Relaxed surfaces of Zr4BN (Imma)

Miller indices refer to the conventional cell with roughly a = 6.6 Å, b = 6.7 Å, c = 9.4 Å. A slab's termination, or an adsorbate's site, needn't be the most stable one. Unless it was free, the lattice is the bulk crystal's, which may come from another functional.

A (110) slab (5 B, 5 N and 20 Zr atoms), relaxed in PBEsol:
30
Lattice="6.6209 0 0 -0.0064 6.6209 0 0 0 24.5235" pbc="T T F"
B 1.689 1.683 7.495
N 1.692 5.012 7.608
Zr 3.244 3.418 7.651
Zr 0.152 6.591 7.727
Zr 0.131 3.413 7.767
Zr 3.222 6.597 7.772
Zr 1.672 1.735 9.883
B 3.365 3.356 9.931
Zr 1.67 4.948 9.938
Zr 5.07 4.972 9.924
Zr 5.072 1.792 9.986
N 0.065 3.356 9.956
Zr 3.457 3.336 12.241
Zr 6.61 3.337 12.189
Zr 0.011 0.135 12.282
Zr 3.479 0.134 12.334
N 5.044 1.736 12.262
B 5.041 5.046 12.262
Zr 5.017 1.679 14.537
B 0.103 0.115 14.592
N 3.403 0.115 14.567
Zr 1.796 1.737 14.64
Zr 1.792 5.145 14.585
Zr 5.012 5.12 14.6
Zr 3.337 0.058 16.756
Zr 0.24 3.495 16.752
Zr 3.31 3.501 16.797
Zr 0.224 0.053 16.872
N 1.769 5.08 16.916
B 1.779 1.788 17.028

A (110) slab with N2Zr8 beyond the crystal's formula (8 B, 10 N and 40 Zr atoms), relaxed in PBEsol:
58
Lattice="6.6209 0 0 0.0128 13.2418 0 0 0 24.5235" pbc="T T F"
B 1.69 4.928 7.469
Zr 3.415 3.373 7.642
N 5.019 4.923 7.607
N 4.994 11.528 7.592
Zr 6.6 6.472 7.734
Zr 3.388 9.999 7.726
Zr 6.603 3.385 7.765
Zr 3.409 6.493 7.761
Zr 6.525 9.985 7.82
Zr 3.475 13.108 7.842
Zr 6.592 13.07 7.805
Zr 4.985 1.544 9.921
B 3.355 3.251 9.926
Zr 1.73 4.945 9.865
Zr 4.947 4.945 9.931
Zr 4.971 8.179 9.914
Zr 1.755 11.575 9.858
Zr 1.78 1.531 9.961
N 3.351 6.552 9.952
Zr 1.783 8.187 9.958
B 3.362 9.884 9.976
Zr 4.995 11.559 9.966
N 3.391 13.174 10
Zr 3.339 0.011 12.185
Zr 3.329 3.166 12.234
Zr 3.335 6.628 12.176
N 1.737 1.575 12.262
B 5.048 1.575 12.262
Zr 0.136 3.139 12.339
Zr 0.141 6.615 12.27
N 1.744 8.196 12.262
B 5.054 8.196 12.262
Zr 0.152 9.764 12.347
Zr 3.346 9.777 12.254
Zr 0.158 13.226 12.29
N 0.096 3.217 14.524
B 0.125 6.507 14.547
Zr 1.695 1.618 14.562
Zr 5.11 1.606 14.602
Zr 5.113 4.832 14.557
Zr 1.704 8.205 14.565
Zr 5.137 8.213 14.61
N 0.136 9.84 14.571
Zr 5.161 11.447 14.592
B 0.132 13.141 14.597
Zr 1.732 4.817 14.665
Zr 1.757 11.447 14.659
Zr 0.012 3.284 16.682
Zr 3.516 3.321 16.719
Zr 3.583 6.406 16.704
Zr 0.099 6.392 16.797
Zr 0.078 9.898 16.762
Zr 3.508 9.919 16.79
Zr 3.505 13.007 16.758
N 5.114 4.863 16.931
N 5.089 11.468 16.917
Zr 0.073 13.019 16.882
B 1.797 11.463 17.055

A (110) slab with N2Zr16 beyond the crystal's formula (2 B, 4 N and 24 Zr atoms), relaxed in PBEsol:
30
Lattice="6.6209 0 0 -0.0064 6.6209 0 0 0 26.8629" pbc="T T F"
Zr 1.785 1.833 7.991
Zr 5.06 1.847 7.967
Zr 1.792 5.087 8.025
Zr 5.069 5.093 8.003
Zr 0.078 0.189 9.928
Zr 3.483 0.181 10.008
Zr 0.087 3.413 9.983
Zr 3.463 3.422 9.993
N 5.085 1.795 10.096
Zr 5.062 1.678 12.229
Zr 5.032 5.115 12.233
B 0.13 0.075 12.259
N 3.453 0.112 12.289
Zr 1.848 1.683 12.27
Zr 1.848 5.138 12.311
Zr 0.213 0.046 14.593
Zr 3.379 0.043 14.552
B 1.82 1.767 14.603
Zr 0.215 3.454 14.634
Zr 3.398 3.48 14.63
N 1.779 5.065 14.574
N 0.098 3.431 16.767
Zr 1.706 1.818 16.935
Zr 5.102 1.806 16.88
Zr 1.711 5.034 16.855
Zr 5.09 5.051 16.87
Zr 3.43 0.1 18.837
Zr 0.063 0.11 18.872
Zr 3.421 3.444 18.86
Zr 0.046 3.455 18.896

A (110) slab with N2Zr8 beyond the crystal's formula (3 B, 5 N and 20 Zr atoms), relaxed in PBEsol:
28
Lattice="6.6209 0 0 -0.0064 6.6209 0 0 0 24.5235" pbc="T T F"
N 1.705 4.985 7.585
Zr 3.251 3.38 7.724
Zr 0.126 3.449 7.826
Zr 3.26 6.52 7.806
Zr 0.134 6.568 7.8
Zr 1.67 1.733 9.829
Zr 5.065 1.765 9.935
Zr 1.676 4.983 9.95
Zr 5.061 4.973 9.909
N 0.061 3.366 9.992
B 3.354 3.353 9.979
Zr 6.611 3.33 12.175
Zr 0.01 0.146 12.27
Zr 3.478 0.142 12.349
N 5.044 1.736 12.262
Zr 3.458 3.326 12.253
B 5.041 5.046 12.262
B 0.114 0.118 14.545
N 3.407 0.105 14.532
Zr 5.024 1.706 14.588
Zr 1.786 5.109 14.574
Zr 5.021 5.119 14.614
Zr 1.798 1.738 14.695
Zr 3.342 0.022 16.697
Zr 3.327 3.524 16.724
Zr 0.202 3.572 16.717
Zr 0.217 0.091 16.799
N 1.756 5.107 16.939

A (110) slab with N2Zr16 beyond the crystal's formula (6 B, 8 N and 40 Zr atoms), relaxed in PBEsol:
54
Lattice="6.6209 0 0 0.0128 13.2418 0 0 0 24.5235" pbc="T T F"
N 4.999 4.912 7.588
Zr 3.38 3.384 7.733
Zr 6.542 3.369 7.827
Zr 3.454 6.48 7.837
Zr 6.595 6.474 7.815
Zr 0.091 9.882 7.836
Zr 3.386 9.917 7.758
Zr 0.066 13.184 7.812
Zr 3.352 13.212 7.839
Zr 4.968 1.541 9.899
Zr 1.753 1.559 9.947
Zr 1.747 4.952 9.855
Zr 4.987 8.191 9.899
Zr 1.735 11.576 9.853
Zr 4.992 11.569 9.857
B 3.362 3.265 9.993
Zr 4.993 4.938 9.954
N 3.385 6.558 10.007
Zr 1.775 8.173 9.953
B 3.354 9.886 9.992
N 3.367 13.183 9.996
Zr 3.332 0.003 12.168
Zr 3.347 6.625 12.19
N 1.737 1.575 12.262
B 5.048 1.575 12.262
Zr 3.338 3.165 12.267
Zr 0.153 6.604 12.27
N 1.744 8.196 12.262
B 5.054 8.196 12.262
Zr 0.14 9.766 12.334
Zr 3.334 9.787 12.253
Zr 0.149 13.227 12.256
Zr 0.142 3.147 12.355
N 0.121 3.209 14.528
B 0.133 6.505 14.531
N 0.102 9.833 14.516
B 0.125 13.127 14.531
Zr 1.721 1.591 14.576
Zr 5.127 1.608 14.624
Zr 1.712 8.218 14.57
Zr 5.121 8.2 14.624
Zr 5.115 11.453 14.569
Zr 1.752 4.815 14.671
Zr 5.116 4.823 14.667
Zr 1.74 11.44 14.669
Zr 0.135 3.18 16.684
Zr 3.421 3.207 16.711
Zr 3.396 6.51 16.688
Zr 0.033 9.911 16.686
Zr 3.513 9.918 16.709
Zr 3.566 13.023 16.696
Zr 0.101 6.474 16.766
Zr 0.107 13.007 16.79
N 5.109 11.479 16.935

A (110) slab with Zr8 beyond the crystal's formula (3 B, 3 N and 20 Zr atoms), relaxed in PBEsol:
26
Lattice="6.6209 0 0 -0.0064 6.6209 0 0 0 24.5235" pbc="T T F"
Zr 0.03 0.064 7.816
Zr 3.37 0.071 7.831
Zr 0.023 3.339 7.842
Zr 3.324 3.353 7.762
Zr 1.664 1.728 9.842
Zr 1.666 4.989 9.84
Zr 5.054 4.969 9.893
Zr 5.054 1.751 9.97
N 0.052 3.361 10.003
B 3.343 3.35 10.006
Zr 0.002 3.344 12.178
Zr 0.022 0.134 12.254
Zr 3.466 0.128 12.346
N 5.044 1.736 12.262
Zr 3.446 3.338 12.27
B 5.041 5.046 12.262
B 0.125 0.121 14.518
N 3.416 0.111 14.521
Zr 5.035 1.72 14.553
Zr 5.028 5.123 14.63
Zr 1.804 1.744 14.681
Zr 1.795 5.104 14.683
Zr 3.445 0.132 16.681
Zr 0.098 3.4 16.692
Zr 3.438 3.407 16.707
Zr 0.144 0.119 16.762

A (110) slab with N2Zr24 beyond the crystal's formula (8 B, 10 N and 56 Zr atoms), relaxed in PBEsol:
74
Lattice="6.6209 0 0 0.0128 13.2418 0 0 0 29.2023" pbc="T T F"
Zr 3.367 3.244 7.801
Zr 0.089 3.217 7.896
Zr 0.072 6.547 7.866
Zr 3.341 6.599 7.88
Zr 0.1 13.119 7.941
Zr 3.375 13.053 7.93
Zr 0.098 9.864 7.979
Zr 3.363 9.859 7.968
Zr 4.982 1.511 9.933
Zr 1.748 4.921 9.882
Zr 4.989 4.92 9.869
Zr 4.994 8.144 9.889
Zr 5.026 11.526 9.95
Zr 1.781 1.509 10.016
B 3.368 3.229 10.031
N 3.373 6.523 10.027
Zr 1.759 8.144 9.976
Zr 1.769 11.515 9.967
N 3.393 13.152 10.064
Zr 3.354 6.639 12.175
B 5.049 8.232 12.234
Zr 3.344 9.813 12.208
Zr 3.381 13.21 12.22
N 1.743 1.545 12.296
B 5.064 1.554 12.29
Zr 0.136 3.142 12.325
Zr 3.349 3.134 12.3
Zr 0.127 6.608 12.256
N 1.739 8.189 12.258
Zr 0.15 9.786 12.312
Zr 0.154 13.205 12.293
Zr 1.684 1.588 14.545
Zr 1.684 8.22 14.501
Zr 5.16 1.589 14.611
N 0.11 3.203 14.601
Zr 1.682 4.818 14.592
B 0.094 6.527 14.582
Zr 5.126 8.247 14.565
N 0.117 9.824 14.601
Zr 1.728 11.402 14.638
B 0.139 13.121 14.62
Zr 5.158 4.819 14.657
Zr 5.171 11.429 14.701
Zr 0.085 3.265 16.877
Zr 3.493 3.273 16.902
B 1.777 4.853 16.912
N 5.098 4.861 16.906
Zr 0.079 6.443 16.91
Zr 0.083 9.862 16.89
N 5.115 11.459 16.944
Zr 0.106 13.04 16.947
Zr 3.473 6.439 16.982
Zr 3.511 9.835 16.994
B 1.805 11.417 16.968
Zr 3.5 13.01 17.027
N 3.462 6.496 19.139
B 3.473 3.178 19.171
Zr 5.06 4.897 19.186
Zr 5.086 8.133 19.235
Zr 5.095 11.504 19.227
N 3.481 13.126 19.175
Zr 1.852 1.486 19.333
Zr 5.093 1.485 19.321
Zr 1.86 4.895 19.269
Zr 1.828 8.122 19.252
Zr 1.86 11.504 19.313
Zr 0.136 9.784 21.223
Zr 3.491 9.789 21.234
Zr 0.131 3.19 21.306
Zr 0.133 6.529 21.261
Zr 3.479 6.595 21.272
Zr 3.514 13.05 21.323
Zr 0.161 13.102 21.336
Zr 3.475 3.163 21.401

A (110) slab with N6Zr24 beyond the crystal's formula (4 B, 10 N and 40 Zr atoms), relaxed in PBEsol:
54
Lattice="6.6209 0 0 0.0128 13.2418 0 0 0 24.5235" pbc="T T F"
N 4.995 11.518 7.63
N 5.041 4.843 7.653
Zr 3.414 9.962 7.747
Zr 3.459 3.303 7.95
Zr 3.456 6.374 7.896
Zr 6.592 6.399 7.898
Zr 6.546 9.956 7.858
Zr 3.446 13.121 7.874
Zr 6.573 13.072 7.851
Zr 6.598 3.289 7.953
Zr 4.983 1.519 9.927
Zr 1.759 4.886 9.942
Zr 4.963 8.151 9.921
Zr 1.735 11.562 9.867
Zr 1.746 1.502 9.968
Zr 5.013 4.918 10.026
N 3.378 6.53 10.04
Zr 1.792 8.133 9.954
B 3.351 9.867 9.988
Zr 4.983 11.553 9.993
N 3.378 13.136 10.037
Zr 3.317 0.019 12.21
Zr 3.334 3.181 12.187
Zr 3.34 6.614 12.213
N 1.737 1.575 12.262
B 5.048 1.575 12.262
Zr 0.158 3.13 12.313
Zr 0.152 6.619 12.257
N 1.744 8.196 12.262
B 5.054 8.196 12.262
Zr 0.147 9.778 12.311
Zr 3.335 9.773 12.267
Zr 0.153 13.211 12.337
N 0.109 3.256 14.486
Zr 5.125 4.838 14.531
B 0.136 6.524 14.535
N 0.109 9.861 14.484
Zr 5.095 11.473 14.497
Zr 1.728 1.648 14.556
Zr 5.113 1.631 14.596
Zr 5.145 8.241 14.602
Zr 1.695 8.259 14.569
Zr 1.728 11.505 14.582
Zr 1.753 4.83 14.657
Zr 0.041 3.27 16.649
Zr 0.031 10.018 16.627
Zr 3.516 9.992 16.625
Zr 0.028 13.088 16.574
Zr 3.51 13.102 16.57
Zr 3.535 3.319 16.673
Zr 3.562 6.435 16.665
Zr 0.073 6.429 16.777
N 5.113 4.873 16.894
N 5.067 11.549 16.87

A (110) slab with N6Zr32 beyond the crystal's formula (6 B, 12 N and 56 Zr atoms), relaxed in PBEsol:
74
Lattice="6.6209 0 0 0.0128 13.2418 0 0 0 29.2023" pbc="T T F"
N 5.05 4.806 7.7
Zr 3.476 3.276 7.993
Zr 6.622 3.267 8.014
Zr 6.609 6.348 7.964
Zr 3.467 6.357 7.961
Zr 0.112 9.809 8.049
Zr 3.379 9.817 8.003
Zr 0.095 13.063 7.991
Zr 3.373 13.058 7.969
Zr 4.998 1.452 9.937
Zr 5.003 8.11 9.941
Zr 1.783 1.476 10.009
Zr 1.769 4.853 10.008
Zr 1.808 8.082 9.998
Zr 1.78 11.482 10.009
Zr 5.013 11.497 9.98
Zr 5.016 4.878 10.071
N 3.403 6.477 10.103
N 3.393 13.106 10.097
Zr 3.368 6.615 12.245
Zr 3.355 9.786 12.227
Zr 3.382 13.232 12.237
N 1.747 1.541 12.289
B 5.059 1.603 12.263
Zr 0.165 3.143 12.327
Zr 3.334 3.162 12.254
Zr 0.157 6.598 12.287
N 1.757 8.172 12.279
B 5.066 8.21 12.272
Zr 0.163 9.761 12.308
Zr 0.146 13.219 12.27
Zr 1.675 1.588 14.537
Zr 1.693 8.227 14.526
Zr 5.133 1.614 14.586
N 0.11 3.203 14.601
Zr 1.708 4.792 14.616
B 0.122 6.521 14.608
Zr 5.147 8.237 14.595
N 0.117 9.824 14.601
Zr 1.707 11.411 14.608
B 0.111 13.127 14.594
Zr 5.167 4.819 14.665
Zr 5.162 11.421 14.676
Zr 3.508 3.245 16.948
Zr 0.056 3.263 16.875
B 1.782 4.804 16.939
N 5.095 4.866 16.914
Zr 0.088 6.43 16.933
Zr 0.071 9.887 16.894
B 1.788 11.439 16.93
N 5.097 11.476 16.924
Zr 0.077 13.05 16.915
Zr 3.473 6.417 16.966
Zr 3.499 9.862 16.975
Zr 3.486 13.033 16.957
Zr 1.826 1.529 19.131
N 3.461 6.542 19.105
N 3.452 13.171 19.1
Zr 5.073 1.554 19.194
Zr 5.058 4.931 19.193
Zr 1.842 8.152 19.223
Zr 5.074 8.166 19.193
Zr 5.046 11.567 19.204
Zr 1.844 4.955 19.265
Zr 1.851 11.538 19.261
Zr 3.374 0.05 21.241
Zr 0.232 0.059 21.238
Zr 0.219 3.139 21.188
Zr 3.366 3.13 21.209
Zr 0.138 6.585 21.211
Zr 3.481 6.59 21.233
Zr 0.121 9.839 21.154
Zr 3.475 9.831 21.199
N 1.791 1.601 21.502
